Relaxed structures: Pnma NiSi(111) on R-3m LaCuO2(01-12)

3 cells of NiSi(111) on 5 of LaCuO2(01-12), with [1-10] along [01-1-1]; the film is strained by +3.3% and −1.4% in the plane and −0.4% along its normal. The learned potential PET-MAD placed the film on the substrate, for up to three pairs of terminations. DFT then relaxed up to 6 Å on each side of the interface, with the rest of the substrate held and the rest of the film rigid, and the same atoms of each slab alone.

The interface (30 Cu, 30 La, 60 Ni, 60 O and 60 Si atoms), relaxed in r2SCAN+rVV10:
240
Lattice="0 6.0539 0 -19.1595 0 0 0 0 43.2" pbc="T T F"
O -19.156 4.649 6.84
O -15.324 4.649 6.84
O -11.492 4.649 6.84
O -7.66 4.649 6.84
O -3.828 4.649 6.84
La -17.24 5.849 7.324
La -13.408 5.849 7.324
La -9.576 5.849 7.324
La -5.744 5.849 7.324
La -1.912 5.849 7.324
Cu -19.153 2.964 7.416
Cu -15.321 2.964 7.416
Cu -11.489 2.964 7.416
Cu -7.657 2.964 7.416
Cu -3.825 2.964 7.416
O -19.154 1.242 7.92
O -15.322 1.242 7.92
O -11.491 1.242 7.92
O -7.659 1.242 7.92
O -3.827 1.242 7.92
O -17.238 5.856 9.674
O -13.407 5.856 9.674
O -9.575 5.856 9.674
O -5.743 5.856 9.674
O -1.911 5.856 9.674
La -15.327 1.182 10.318
La -11.495 1.182 10.318
La -7.663 1.182 10.318
La -3.832 1.182 10.318
La 0 1.182 10.318
Cu -17.239 4.185 10.344
Cu -13.408 4.185 10.344
Cu -9.576 4.185 10.344
Cu -5.744 4.185 10.344
Cu -1.912 4.185 10.344
O -17.243 2.508 10.989
O -13.411 2.508 10.989
O -9.579 2.508 10.989
O -5.747 2.508 10.989
O -1.915 2.508 10.989
O -15.328 1.064 12.752
O -11.496 1.064 12.752
O -7.664 1.064 12.752
O -3.832 1.064 12.752
O 0 1.064 12.752
La -17.244 2.416 13.409
La -13.412 2.416 13.409
La -9.58 2.416 13.409
La -5.748 2.416 13.409
La -1.916 2.416 13.409
Cu -15.328 5.443 13.409
Cu -11.496 5.443 13.409
Cu -7.664 5.443 13.409
Cu -3.832 5.443 13.409
Cu 0 5.443 13.409
O -15.328 3.768 14.067
O -11.496 3.768 14.067
O -7.664 3.768 14.067
O -3.832 3.768 14.067
O 0 3.768 14.067
O -17.244 2.276 15.841
O -13.412 2.276 15.841
O -9.58 2.276 15.841
O -5.748 2.276 15.841
O -1.916 2.276 15.841
Cu -17.244 0.602 16.498
Cu -13.412 0.602 16.498
Cu -9.58 0.602 16.498
Cu -5.748 0.602 16.498
Cu -1.916 0.602 16.498
La -15.328 3.629 16.498
La -11.496 3.629 16.498
La -7.664 3.629 16.498
La -3.832 3.629 16.498
La 0 3.629 16.498
O -17.244 4.981 17.156
O -13.412 4.981 17.156
O -9.58 4.981 17.156
O -5.748 4.981 17.156
O -1.916 4.981 17.156
O -19.147 3.331 18.901
O -15.253 3.386 18.928
O -3.913 3.445 18.949
O -11.465 3.647 18.944
O -7.685 3.691 18.955
Cu -19.143 1.635 19.457
Cu -3.799 1.761 19.537
Cu -11.536 1.974 19.529
Cu -7.672 2.002 19.47
Cu -15.32 1.728 19.633
La -17.203 4.645 19.592
La -13.418 4.921 19.56
La -5.748 4.96 19.608
La -9.589 5.059 19.587
La -1.916 4.609 19.672
O -7.627 0.351 20.091
O -19.143 6.028 20.131
O -3.671 0.116 20.233
O -11.591 0.316 20.151
O -15.413 0.084 20.37
O -13.238 4.891 21.943
O -9.575 5.457 21.944
O -17.214 4.424 21.955
O -5.848 5.318 21.978
O -1.875 4.558 22.096
La -7.614 0.69 22.512
La -19.044 5.968 22.467
La -3.766 0.117 22.639
La -11.544 0.391 22.578
Cu -13.371 3.283 22.737
La -15.355 5.704 22.768
Cu -9.205 4.039 23.211
O -5.694 2.172 23.257
O -13.962 1.661 23.404
O -10.401 2.335 23.422
O -1.701 0.895 23.483
O -17.162 1.06 23.479
Cu -17.71 3.225 23.451
Cu -6.17 4.201 23.608
Cu -1.262 3.646 23.734
Si -5.598 2.149 24.95
Si -14.259 2.341 24.953
Si -10.755 2.802 25.008
Si -7.967 4.461 25.037
Si -1.666 0.828 25.145
Si -17.297 1.109 25.18
Ni -12.666 4.052 25.236
Si -18.198 4.459 25.306
Ni -6.34 0.06 25.384
Ni -19.125 2.434 25.423
Si -4.516 4.805 25.382
Si -12.045 0.073 25.6
Ni -10.13 4.989 25.576
Si -8.57 0.742 25.748
Ni -3.849 1.041 25.728
Si -2.541 2.994 25.662
Ni -16.349 3.188 25.66
Si -14.776 4.871 25.726
Ni -15.351 0.953 26.402
Ni -19.092 0.095 26.453
Ni -8.968 2.886 26.464
Ni -6.318 3.833 26.515
Ni -2.535 5.116 26.501
Ni -12.681 1.941 26.592
Si -6.667 0.12 27.546
Si -12.999 4.193 27.486
Si -0.306 2.223 27.584
Ni -17.944 3.986 27.605
Ni -5.179 1.953 27.734
Si -17.143 0.173 27.819
Si -10.726 2.197 27.834
Si -4.41 4.2 27.847
Si -9.665 4.62 27.828
Ni -11.466 5.996 27.775
Si -3.344 0.657 27.932
Si -16.086 2.625 27.861
Ni -2.534 2.924 28.01
Ni -15.279 4.894 27.969
Ni -8.889 0.844 28.058
Si -0.942 4.686 28.135
Si -13.742 0.608 28.165
Si -7.361 2.62 28.169
Ni -1.299 0.801 28.998
Ni -14.056 2.824 28.976
Ni -7.677 4.821 29.019
Ni -17.863 1.857 29.242
Ni -11.476 3.879 29.251
Ni -5.11 5.899 29.256
Si -18.217 4.089 29.919
Si -11.832 0.056 29.999
Si -5.446 2.076 29.973
Ni -10.283 1.791 30.169
Ni -3.896 3.809 30.169
Ni -16.669 5.827 30.169
Si -8.45 0.478 30.324
Si -2.063 2.496 30.324
Si -14.836 4.514 30.324
Si -3.081 0.008 30.357
Si -15.854 2.026 30.357
Si -9.468 4.043 30.357
Ni -14.022 0.713 30.514
Ni -7.635 2.731 30.514
Ni -1.249 4.749 30.514
Si -18.87 0.44 30.703
Si -12.484 2.458 30.703
Si -6.097 4.476 30.703
Ni -6.438 0.635 31.426
Ni -0.052 2.653 31.426
Ni -12.825 4.671 31.426
Ni -3.842 1.707 31.686
Ni -16.615 3.725 31.686
Ni -10.228 5.743 31.686
Si -10.59 1.881 32.462
Si -4.204 3.899 32.462
Si -16.977 5.917 32.462
Ni -15.426 1.62 32.628
Ni -9.039 3.638 32.628
Ni -2.653 5.656 32.628
Si -13.594 0.307 32.818
Si -1.817 1.838 32.806
Si -7.207 2.325 32.818
Si -14.59 3.856 32.806
Si -0.821 4.343 32.818
Si -8.203 5.874 32.806
Ni -19.144 0.537 33.011
Ni -12.758 2.555 33.011
Ni -6.371 4.573 33.011
Si -4.863 0.298 33.114
Si -17.636 2.316 33.114
Si -11.249 4.334 33.114
Ni -11.599 0.472 33.975
Ni -5.212 2.49 33.975
Ni -17.985 4.508 33.975
Ni -9.001 1.477 34.112
Ni -2.614 3.495 34.112
Ni -15.387 5.513 34.112
Si -15.821 1.707 34.9
Si -9.434 3.725 34.9
Si -3.048 5.743 34.9
Ni -1.488 1.441 35.051
Ni -14.261 3.459 35.051
Ni -7.874 5.477 35.051
Ni -5.265 0.201 35.305
Si -7.014 1.591 35.307
Ni -18.038 2.219 35.305
Si -0.628 3.609 35.307
Ni -11.651 4.237 35.305
Si -13.4 5.627 35.307
Si -18.928 0.052 35.428
Si -12.542 2.07 35.428
Si -6.155 4.088 35.428
Si -3.652 1.953 35.671
Si -16.425 3.971 35.671
Si -10.038 5.989 35.671
Ni -16.826 0.055 36.026
Ni -10.44 2.072 36.026
Ni -4.053 4.09 36.026
Ni -14.332 1.196 36.41
Ni -7.945 3.214 36.41
Ni -1.558 5.231 36.41

The strained slab of Pnma NiSi(111) alone (60 Ni and 60 Si atoms), relaxed in r2SCAN+rVV10:
120
Lattice="0 6.0539 0 -19.1595 0 0 0 0 25.6" pbc="T T F"
Si -1.485 0.655 7.111
Si -14.258 2.672 7.111
Si -7.872 4.69 7.111
Si -11.754 0.41 7.348
Si -17.314 0.79 7.322
Si -5.368 2.428 7.348
Si -10.927 2.808 7.322
Si -18.141 4.446 7.348
Si -4.541 4.826 7.322
Ni -6.248 0.281 7.357
Ni -19.021 2.3 7.357
Ni -12.634 4.317 7.357
Ni -3.675 1.019 7.608
Ni -16.448 3.037 7.608
Ni -10.061 5.055 7.608
Si -8.567 0.893 7.68
Si -2.18 2.911 7.68
Si -14.953 4.929 7.68
Ni -15.298 0.984 8.463
Ni -8.911 3.002 8.463
Ni -2.525 5.02 8.463
Ni -19.105 0.019 8.736
Ni -12.719 2.037 8.736
Ni -6.332 4.055 8.736
Si -6.682 0.234 9.521
Si -0.295 2.252 9.521
Si -13.068 4.27 9.521
Ni -5.123 1.985 9.699
Ni -17.896 4.003 9.699
Ni -11.509 6.02 9.699
Si -3.283 0.668 9.833
Si -16.056 2.686 9.833
Si -9.669 4.704 9.833
Si -17.092 0.223 9.854
Si -10.706 2.24 9.854
Si -4.319 4.258 9.854
Ni -8.885 0.916 10.057
Ni -2.499 2.934 10.057
Ni -15.272 4.952 10.057
Si -13.728 0.636 10.201
Si -7.342 2.654 10.201
Si -0.955 4.672 10.201
Ni -1.276 0.836 11.002
Ni -14.049 2.854 11.002
Ni -7.662 4.872 11.002
Ni -17.86 1.893 11.242
Ni -11.474 3.911 11.242
Ni -5.087 5.929 11.242
Si -11.815 0.079 11.969
Si -5.429 2.097 11.969
Si -18.202 4.115 11.969
Ni -10.274 1.822 12.176
Ni -3.887 3.84 12.176
Ni -16.66 5.858 12.176
Si -8.441 0.509 12.332
Si -2.054 2.527 12.332
Si -14.827 4.545 12.332
Si -3.072 0.038 12.364
Si -15.845 2.057 12.364
Si -9.459 4.074 12.364
Ni -14.013 0.744 12.522
Ni -7.626 2.762 12.522
Ni -1.24 4.78 12.522
Si -18.861 0.471 12.71
Si -12.475 2.489 12.71
Si -6.088 4.507 12.71
Ni -6.429 0.666 13.434
Ni -0.043 2.684 13.434
Ni -12.816 4.702 13.434
Ni -3.833 1.738 13.694
Ni -16.606 3.756 13.694
Ni -10.219 5.774 13.694
Si -10.581 1.912 14.47
Si -4.194 3.93 14.47
Si -16.968 5.948 14.47
Ni -15.417 1.651 14.636
Ni -9.03 3.669 14.636
Ni -2.644 5.687 14.636
Si -13.585 0.338 14.825
Si -1.808 1.869 14.814
Si -7.198 2.356 14.825
Si -14.581 3.887 14.814
Si -0.812 4.374 14.825
Si -8.194 5.905 14.814
Ni -19.135 0.568 15.019
Ni -12.749 2.586 15.019
Ni -6.362 4.604 15.019
Si -4.854 0.329 15.121
Si -17.627 2.347 15.121
Si -11.241 4.365 15.121
Ni -11.59 0.503 15.983
Ni -5.203 2.521 15.983
Ni -17.976 4.539 15.983
Ni -8.992 1.508 16.119
Ni -2.605 3.526 16.119
Ni -15.378 5.544 16.119
Si -15.812 1.738 16.908
Si -9.425 3.756 16.908
Si -3.039 5.774 16.908
Ni -1.478 1.472 17.058
Ni -14.252 3.49 17.058
Ni -7.865 5.508 17.058
Ni -5.256 0.232 17.313
Si -7.005 1.622 17.314
Ni -18.029 2.25 17.313
Si -0.619 3.64 17.314
Ni -11.642 4.268 17.313
Si -13.392 5.658 17.314
Si -18.919 0.083 17.436
Si -12.533 2.101 17.436
Si -6.146 4.119 17.436
Si -3.643 1.984 17.678
Si -16.416 4.002 17.678
Si -10.029 6.02 17.678
Ni -16.817 0.086 18.034
Ni -10.431 2.103 18.034
Ni -4.045 4.122 18.034
Ni -14.322 1.227 18.417
Ni -7.936 3.245 18.417
Ni -1.55 5.263 18.417

The interface (30 Cu, 30 La, 60 Ni, 60 O and 60 Si atoms), relaxed in r2SCAN+rVV10:
240
Lattice="0 6.0539 0 -19.1595 0 0 0 0 43.2" pbc="T T F"
O -19.156 4.649 7.225
O -15.324 4.649 7.225
O -11.492 4.649 7.225
O -7.66 4.649 7.225
O -3.828 4.649 7.225
La -17.24 5.849 7.709
La -13.408 5.849 7.709
La -9.576 5.849 7.709
La -5.744 5.849 7.709
La -1.912 5.849 7.709
Cu -19.153 2.964 7.801
Cu -15.321 2.964 7.801
Cu -11.489 2.964 7.801
Cu -7.657 2.964 7.801
Cu -3.825 2.964 7.801
O -19.154 1.242 8.305
O -15.322 1.242 8.305
O -11.491 1.242 8.305
O -7.659 1.242 8.305
O -3.827 1.242 8.305
O -17.238 5.856 10.059
O -13.407 5.856 10.059
O -9.575 5.856 10.059
O -5.743 5.856 10.059
O -1.911 5.856 10.059
La -15.327 1.182 10.703
La -11.495 1.182 10.703
La -7.663 1.182 10.703
La -3.832 1.182 10.703
La 0 1.182 10.703
Cu -17.239 4.185 10.729
Cu -13.408 4.185 10.729
Cu -9.576 4.185 10.729
Cu -5.744 4.185 10.729
Cu -1.912 4.185 10.729
O -17.243 2.508 11.374
O -13.411 2.508 11.374
O -9.579 2.508 11.374
O -5.747 2.508 11.374
O -1.915 2.508 11.374
O -15.328 1.064 13.137
O -11.496 1.064 13.137
O -7.664 1.064 13.137
O -3.832 1.064 13.137
O 0 1.064 13.137
La -17.244 2.416 13.794
La -13.412 2.416 13.794
La -9.58 2.416 13.794
La -5.748 2.416 13.794
La -1.916 2.416 13.794
Cu -15.328 5.443 13.794
Cu -11.496 5.443 13.794
Cu -7.664 5.443 13.794
Cu -3.832 5.443 13.794
Cu 0 5.443 13.794
O -15.328 3.768 14.452
O -11.496 3.768 14.452
O -7.664 3.768 14.452
O -3.832 3.768 14.452
O 0 3.768 14.452
O -17.244 2.276 16.226
O -13.412 2.276 16.226
O -9.58 2.276 16.226
O -5.748 2.276 16.226
O -1.916 2.276 16.226
Cu -17.244 0.602 16.884
Cu -13.412 0.602 16.884
Cu -9.58 0.602 16.884
Cu -5.748 0.602 16.884
Cu -1.916 0.602 16.884
La -15.328 3.629 16.884
La -11.496 3.629 16.884
La -7.664 3.629 16.884
La -3.832 3.629 16.884
La 0 3.629 16.884
O -17.244 4.981 17.541
O -13.412 4.981 17.541
O -9.58 4.981 17.541
O -5.748 4.981 17.541
O -1.916 4.981 17.541
O -19.129 3.354 19.284
O -11.553 3.405 19.314
O -7.627 3.366 19.307
O -3.906 3.401 19.299
O -15.233 3.523 19.297
Cu -7.725 1.604 19.54
Cu -11.419 1.667 19.709
Cu -19.155 1.64 19.772
Cu -3.867 1.695 19.785
Cu -15.298 1.822 19.795
La -13.363 4.959 19.9
La -1.911 4.591 20.012
La -17.205 4.711 19.997
La -5.8 4.817 19.95
O -7.841 0.007 20.336
La -9.586 4.403 20.335
O -3.768 0.037 20.425
O -0.034 6.037 20.442
O -11.265 0.034 20.453
O -15.395 0.178 20.451
O -9.693 2.457 22.187
O -5.897 5.32 22.294
O -13.343 5.478 22.281
O -1.985 4.838 22.44
O -17.131 4.999 22.375
La -7.766 1.034 22.502
La -11.467 0.811 22.716
La -19.145 0.204 22.806
La -3.733 0.31 22.775
La -15.424 0.537 22.844
O -9.364 5.482 22.836
Cu -13.286 3.796 22.869
O -1.865 1.709 23.039
O -13.614 2.087 23.226
O -17.519 1.884 23.313
Cu -10.21 3.449 23.753
Cu -1.684 3.565 23.903
Cu -16.963 3.803 23.914
Cu -6.123 4.47 23.948
O -5.928 1.95 23.992
Ni -8.616 5.118 24.613
Ni -14.623 2.938 24.742
Ni -1.849 1.384 24.927
Ni -18.427 2.197 25.017
Ni -12.255 4.185 25.082
Ni -5.676 0.346 25.28
Si -6.181 2.568 25.545
Si -18.912 4.347 25.515
Si -12.521 0.272 25.682
Si -15.505 4.664 25.812
Ni -10.941 2.078 25.931
Si -16.395 2.215 25.944
Si -10.232 4.308 25.948
Ni -17.276 6.041 25.925
Si -3.586 0.401 25.982
Si -9.141 0.745 25.974
Si -2.877 2.915 26.048
Ni -4.589 4.301 25.992
Ni -1.909 5 26.127
Ni -14.717 0.785 26.229
Ni -8.386 2.978 26.169
Si -6.988 4.852 26.201
Si -0.303 0.648 26.341
Si -13.177 2.598 26.392
Ni -7.162 0.976 27.144
Ni -0.752 2.868 27.052
Ni -13.561 4.843 27.155
Ni -4.664 1.966 27.285
Ni -17.343 3.852 27.299
Ni -10.951 5.962 27.393
Si -17.673 0.035 28.121
Si -11.3 2.103 28.149
Si -4.929 4.14 28.184
Ni -16.163 1.814 28.303
Ni -9.805 3.875 28.277
Ni -3.387 5.881 28.272
Si -15.364 4.083 28.45
Si -1.534 4.56 28.397
Si -8.937 0.103 28.484
Si -14.316 0.51 28.468
Si -2.583 2.081 28.47
Si -7.977 2.593 28.457
Ni -0.739 0.754 28.642
Ni -7.154 4.798 28.578
Ni -13.521 2.77 28.669
Si -5.592 0.494 28.817
Si -18.368 2.496 28.81
Si -11.985 4.535 28.843
Ni -12.301 0.698 29.614
Ni -5.942 2.705 29.584
Ni -18.696 4.713 29.593
Ni -16.107 5.783 29.849
Ni -9.723 1.768 29.867
Ni -3.318 3.782 29.86
Si -16.442 1.962 30.59
Si -10.056 3.98 30.59
Si -3.669 5.998 30.59
Ni -2.132 1.687 30.78
Ni -14.905 3.705 30.78
Ni -8.518 5.723 30.78
Si -0.299 0.374 30.936
Si -13.071 2.392 30.936
Si -6.685 4.41 30.936
Si -7.703 1.921 30.968
Si -1.317 3.939 30.968
Si -14.09 5.957 30.968
Ni -5.871 0.609 31.125
Ni -18.644 2.627 31.125
Ni -12.257 4.645 31.125
Si -10.719 0.336 31.314
Si -4.333 2.354 31.314
Si -17.106 4.372 31.314
Ni -17.446 0.536 32.058
Ni -11.059 2.554 32.058
Ni -4.673 4.572 32.058
Ni -14.861 1.594 32.294
Ni -8.475 3.612 32.294
Ni -2.088 5.63 32.294
Si -2.421 1.786 33.078
Si -15.194 3.804 33.078
Si -8.807 5.822 33.078
Ni -7.273 1.509 33.209
Ni -0.886 3.527 33.209
Ni -13.659 5.545 33.209
Si -5.456 0.205 33.429
Si -12.849 1.745 33.449
Si -18.229 2.223 33.429
Si -6.463 3.763 33.449
Si -11.842 4.24 33.429
Si -0.076 5.781 33.449
Ni -11.004 0.446 33.604
Ni -4.618 2.464 33.604
Ni -17.391 4.482 33.604
Si -15.837 0.165 33.761
Si -9.45 2.183 33.761
Si -3.064 4.201 33.761
Ni -3.432 0.378 34.525
Ni -16.205 2.396 34.525
Ni -9.819 4.414 34.525
Ni -0.845 1.432 34.817
Ni -13.618 3.45 34.817
Ni -7.231 5.468 34.817
Si -7.521 1.547 35.579
Si -1.134 3.565 35.579
Si -13.907 5.583 35.579
Ni -12.463 1.41 35.705
Ni -6.076 3.428 35.705
Ni -18.849 5.446 35.705
Ni -16.259 0.106 35.947
Ni -9.873 2.124 35.947
Ni -3.486 4.142 35.947
Si -17.985 1.623 35.952
Si -4.42 1.966 35.962
Si -11.599 3.641 35.952
Si -17.193 3.984 35.962
Si -5.212 5.659 35.952
Si -10.806 6.002 35.962
Si -14.663 1.777 36.111
Si -8.277 3.795 36.111
Si -1.89 5.813 36.111

The strained slab of Pnma NiSi(111) alone (60 Ni and 60 Si atoms), relaxed in r2SCAN+rVV10:
120
Lattice="0 6.0539 0 -19.1595 0 0 0 0 25.6" pbc="T T F"
Ni -1.81 1.197 7.186
Ni -14.583 3.215 7.187
Ni -8.196 5.233 7.187
Ni -5.738 0.328 7.56
Ni -18.511 2.346 7.56
Ni -12.125 4.364 7.56
Si -12.527 0.466 7.864
Si -6.141 2.484 7.864
Si -18.914 4.502 7.864
Si -3.622 0.316 8.121
Si -16.395 2.334 8.121
Si -10.008 4.352 8.121
Si -9.14 0.825 8.236
Si -2.753 2.843 8.236
Si -15.526 4.861 8.236
Ni -17.285 0.177 8.285
Ni -10.899 2.195 8.285
Ni -4.512 4.213 8.285
Ni -14.683 0.951 8.535
Ni -8.297 2.969 8.535
Ni -1.91 4.987 8.535
Si -0.332 0.688 8.701
Si -13.105 2.706 8.701
Si -6.718 4.724 8.701
Ni -7.153 0.927 9.461
Ni -0.767 2.945 9.461
Ni -13.54 4.963 9.461
Ni -4.562 1.927 9.581
Ni -17.335 3.945 9.581
Ni -10.948 5.963 9.581
Si -17.661 0.087 10.464
Si -11.275 2.105 10.464
Si -4.888 4.122 10.464
Ni -16.166 1.877 10.569
Ni -9.78 3.895 10.569
Ni -3.393 5.913 10.569
Si -8.957 0.098 10.761
Si -14.326 0.577 10.766
Si -2.57 2.116 10.761
Si -7.94 2.595 10.766
Si -15.343 4.133 10.761
Si -1.553 4.613 10.766
Ni -0.735 0.8 10.963
Ni -13.508 2.818 10.963
Ni -7.121 4.836 10.963
Si -5.558 0.528 11.12
Si -18.331 2.546 11.12
Si -11.945 4.564 11.12
Ni -12.303 0.712 11.904
Ni -5.916 2.73 11.904
Ni -18.689 4.748 11.904
Ni -9.709 1.783 12.166
Ni -3.322 3.801 12.166
Ni -16.095 5.819 12.166
Si -16.435 1.981 12.893
Si -10.049 3.999 12.893
Si -3.662 6.017 12.893
Ni -2.125 1.707 13.083
Ni -14.898 3.724 13.083
Ni -8.512 5.742 13.083
Si -0.292 0.393 13.239
Si -13.065 2.411 13.239
Si -6.678 4.429 13.239
Si -7.697 1.941 13.271
Si -1.31 3.959 13.271
Si -14.083 5.977 13.271
Ni -5.864 0.629 13.428
Ni -18.637 2.647 13.428
Ni -12.251 4.665 13.428
Si -10.713 0.355 13.617
Si -4.326 2.373 13.617
Si -17.099 4.391 13.617
Ni -17.439 0.556 14.361
Ni -11.053 2.574 14.361
Ni -4.666 4.592 14.361
Ni -14.854 1.613 14.597
Ni -8.468 3.631 14.597
Ni -2.082 5.649 14.597
Si -2.414 1.806 15.381
Si -15.187 3.824 15.381
Si -8.801 5.842 15.381
Ni -7.266 1.529 15.512
Ni -0.88 3.547 15.512
Ni -13.653 5.565 15.512
Si -5.449 0.224 15.732
Si -18.222 2.242 15.732
Si -11.836 4.26 15.732
Si -12.843 1.765 15.752
Si -6.456 3.783 15.752
Si -0.07 5.801 15.752
Ni -10.998 0.465 15.906
Ni -4.611 2.483 15.906
Ni -17.384 4.501 15.906
Si -15.83 0.184 16.064
Si -9.444 2.202 16.064
Si -3.057 4.22 16.064
Ni -3.426 0.397 16.828
Ni -16.199 2.415 16.828
Ni -9.812 4.433 16.828
Ni -0.838 1.452 17.119
Ni -13.611 3.47 17.119
Ni -7.224 5.488 17.119
Si -7.514 1.567 17.882
Si -1.128 3.585 17.882
Si -13.901 5.603 17.882
Ni -12.456 1.429 18.008
Ni -6.07 3.448 18.008
Ni -18.843 5.465 18.008
Ni -16.253 0.126 18.25
Ni -9.866 2.144 18.25
Ni -3.48 4.162 18.25
Si -17.979 1.643 18.255
Si -4.413 1.985 18.265
Si -11.592 3.661 18.255
Si -17.186 4.003 18.265
Si -5.206 5.679 18.255
Si -10.8 6.021 18.265
Si -14.657 1.797 18.414
Si -8.27 3.815 18.414
Si -1.884 5.833 18.414
